Relaxed structures: I-42m Cu2CdSnS4(001) on Cmcm La3TaO7(100)

2 cells of Cu2CdSnS4(001) on 1 of La3TaO7(100), with [110] along [010]; the film is strained by −1.4% and −4.2% in the plane and +4.0% along its normal. The learned potential PET-MAD placed the film on the substrate, for up to three pairs of terminations. DFT then relaxed up to 6 Å on each side of the interface, with the rest of the substrate held and the rest of the film rigid, and the same atoms of each slab alone.

The interface (10 Cd, 20 Cu, 24 La, 56 O, 40 S, 10 Sn and 8 Ta atoms), relaxed in r2SCAN+rVV10:
168
Lattice="7.5291 0 0 0 7.7489 0 0 0 64" pbc="T T F"
La 6.269 1.939 7.398
La 1.255 5.812 7.395
O 4.249 1.937 7.996
O 3.27 5.81 7.998
O 1.351 0.164 8.293
O 1.344 3.712 8.289
O 6.177 4.042 8.294
O 6.182 7.585 8.287
La 3.759 3.874 9.376
La 3.766 7.748 9.372
Ta 0.001 0.001 9.748
O 7.055 1.938 9.733
Ta 7.528 3.874 9.748
O 0.473 5.813 9.726
O 3.924 1.936 10.937
O 3.607 5.812 10.938
O 1.399 0.277 11.074
O 1.405 3.6 11.069
O 6.13 4.15 11.075
O 6.126 7.472 11.069
La 5.926 1.936 12.157
La 1.604 5.811 12.158
La 2.258 1.937 12.646
La 5.271 5.812 12.646
O 0.193 1.937 13.729
O 7.337 5.812 13.729
O 5.162 0.267 13.788
O 5.162 3.608 13.788
O 2.367 4.141 13.788
O 2.367 7.482 13.788
La 0 0 15.179
Ta 3.765 0 15.179
O 3.276 1.937 15.179
La 0 3.875 15.179
Ta 3.765 3.875 15.179
O 4.253 5.812 15.179
O 5.162 0.267 16.57
O 0.193 1.937 16.629
O 5.162 3.608 16.57
O 2.367 4.141 16.57
O 7.337 5.812 16.629
O 2.367 7.482 16.57
La 2.258 1.937 17.712
La 5.271 5.812 17.712
La 6.022 1.937 18.231
La 1.507 5.812 18.231
O 3.957 1.937 19.314
O 3.572 5.812 19.314
O 1.397 0.267 19.373
O 1.397 3.608 19.373
O 6.132 4.141 19.373
O 6.132 7.482 19.373
Ta 0 0 20.764
La 3.765 0 20.764
O 7.041 1.937 20.764
Ta 0 3.875 20.764
La 3.765 3.875 20.764
O 0.488 5.812 20.764
O 1.397 0.267 22.156
O 3.957 1.937 22.215
O 1.397 3.608 22.156
O 6.132 4.141 22.156
O 3.572 5.812 22.215
O 6.132 7.482 22.156
La 6.022 1.937 23.298
La 1.507 5.812 23.298
La 2.249 1.948 23.814
La 5.28 5.815 23.814
O 5.076 0.303 24.886
O 0.194 1.914 24.916
O 2.47 4.189 24.892
O 7.338 5.782 24.928
O 5.195 3.611 25.002
O 2.348 7.485 24.989
Ta 3.794 0.012 26.331
Ta 3.743 3.884 26.345
O 3.3 1.972 26.36
La 7.329 3.79 26.411
O 4.243 5.848 26.375
La 0.204 7.666 26.407
O 5.194 0.25 27.737
O 5.159 3.743 27.73
O 2.376 7.619 27.711
O 0.305 1.917 27.8
O 2.348 4.098 27.751
O 7.268 5.804 27.862
La 2.285 1.903 28.779
La 5.227 5.807 28.785
Cu 6.346 1.171 28.99
Cu 1.133 4.98 29.006
S 0.038 0.92 30.804
S 7.419 4.652 30.78
S 3.919 0.277 30.906
S 3.569 4.359 30.942
Cd 7.392 6.664 32.333
Cd 3.77 2.301 32.421
Sn 7.46 2.776 32.387
Sn 3.59 6.226 32.472
S 1.78 2.516 33.963
S 5.668 2.497 34.023
S 5.494 6.348 33.978
S 1.748 6.393 34.013
Cu 5.553 0.531 35.195
Cu 1.789 0.598 35.198
Cu 1.788 4.433 35.198
Cu 5.551 4.433 35.208
S 7.437 0.512 36.489
S 3.669 0.64 36.487
S 3.673 4.386 36.489
S 7.434 4.515 36.487
Sn 3.672 2.512 38.042
Cd 7.436 2.514 38.018
Cd 3.672 6.388 38.018
Sn 7.437 6.387 38.042
S 1.835 2.513 39.628
S 5.508 2.508 39.63
S 1.744 6.382 39.63
S 5.599 6.387 39.628
Cu 1.789 0.574 40.84
Cu 5.553 0.574 40.843
Cu 1.789 4.448 40.843
Cu 5.554 4.449 40.84
S 3.673 0.512 42.135
S 7.434 0.64 42.132
S 7.437 4.386 42.135
S 3.669 4.515 42.132
Cd 3.672 2.514 43.664
Sn 7.437 2.512 43.687
Sn 3.672 6.387 43.687
Cd 7.436 6.388 43.664
S 1.744 2.508 45.275
S 5.599 2.513 45.273
S 1.835 6.387 45.273
S 5.508 6.382 45.275
Cu 1.789 0.574 46.488
Cu 5.554 0.574 46.486
Cu 1.789 4.449 46.486
Cu 5.553 4.448 46.488
S 7.437 0.512 47.78
S 3.669 0.64 47.778
S 3.673 4.386 47.78
S 7.434 4.515 47.778
Sn 3.672 2.512 49.333
Cd 7.436 2.514 49.309
Cd 3.672 6.388 49.309
Sn 7.437 6.387 49.333
S 1.835 2.513 50.919
S 5.508 2.508 50.921
S 1.744 6.382 50.921
S 5.599 6.387 50.919
Cu 1.795 0.573 52.141
Cu 5.559 0.572 52.134
Cu 1.794 4.446 52.134
Cu 5.56 4.447 52.141
S 3.681 0.514 53.41
S 7.436 0.647 53.407
S 7.445 4.388 53.41
S 3.671 4.522 53.407
Cd 3.676 2.518 54.964
Sn 7.44 2.516 54.976
Sn 3.675 6.39 54.976
Cd 7.441 6.392 54.964
S 1.728 2.345 56.566
S 5.625 2.7 56.568
S 5.492 6.22 56.566
S 1.86 6.574 56.568
Cu 5.553 0.585 56.66
Cu 1.788 4.46 56.66

The strained slab of I-42m Cu2CdSnS4(001) alone (10 Cd, 20 Cu, 40 S and 10 Sn atoms), relaxed in r2SCAN+rVV10:
80
Lattice="7.5291 0 0 0 7.7489 0 0 0 40.32" pbc="T T F"
Cu 5.58 0.549 7.185
Cu 1.816 4.424 7.184
S 3.477 0.448 7.293
S 0.154 0.648 7.292
S 7.242 4.322 7.293
S 3.919 4.523 7.291
Cd 3.701 2.486 8.81
Cd 7.465 6.36 8.811
Sn 7.465 2.485 8.886
Sn 3.7 6.359 8.887
S 1.784 2.491 10.458
S 5.618 2.479 10.458
S 1.853 6.353 10.459
S 5.548 6.366 10.458
Cu 1.818 0.548 11.655
Cu 5.584 0.547 11.668
Cu 1.82 4.422 11.667
Cu 5.582 4.422 11.655
S 3.7 0.613 12.949
S 7.464 4.487 12.949
S 7.468 0.485 12.952
S 3.703 4.359 12.952
Sn 3.703 2.485 14.504
Cd 7.466 2.486 14.481
Cd 3.702 6.361 14.481
Sn 7.467 6.359 14.504
S 1.865 2.485 16.09
S 5.538 2.481 16.092
S 1.774 6.355 16.092
S 5.629 6.36 16.09
Cu 1.819 0.547 17.303
Cu 5.583 0.546 17.305
Cu 1.819 4.421 17.305
Cu 5.584 4.421 17.303
S 3.703 0.485 18.597
S 7.464 0.613 18.595
S 7.468 4.359 18.597
S 3.7 4.487 18.595
Cd 3.702 2.486 20.127
Sn 7.467 2.485 20.15
Sn 3.703 6.359 20.15
Cd 7.466 6.361 20.127
S 1.774 2.481 21.738
S 5.629 2.485 21.736
S 1.865 6.36 21.736
S 5.538 6.355 21.738
Cu 5.584 0.547 22.948
Cu 1.819 4.421 22.948
Cu 1.819 0.546 22.951
Cu 5.583 4.421 22.951
S 7.468 0.485 24.243
S 3.7 0.613 24.24
S 3.703 4.359 24.243
S 7.464 4.487 24.24
Sn 3.703 2.485 25.795
Cd 7.466 2.486 25.772
Cd 3.702 6.361 25.772
Sn 7.467 6.359 25.795
S 1.865 2.485 27.381
S 5.538 2.481 27.383
S 1.774 6.355 27.383
S 5.629 6.36 27.381
Cu 1.826 0.546 28.604
Cu 5.589 0.544 28.596
Cu 1.825 4.419 28.596
Cu 5.59 4.42 28.604
S 3.711 0.487 29.872
S 7.466 0.62 29.87
S 7.476 4.361 29.872
S 3.701 4.495 29.87
Cd 3.707 2.49 31.427
Sn 7.47 2.489 31.439
Sn 3.705 6.363 31.439
Cd 7.471 6.365 31.427
S 1.758 2.318 33.029
S 5.655 2.672 33.031
S 5.522 6.193 33.029
S 1.89 6.547 33.031
Cu 5.583 0.558 33.123
Cu 1.818 4.432 33.123
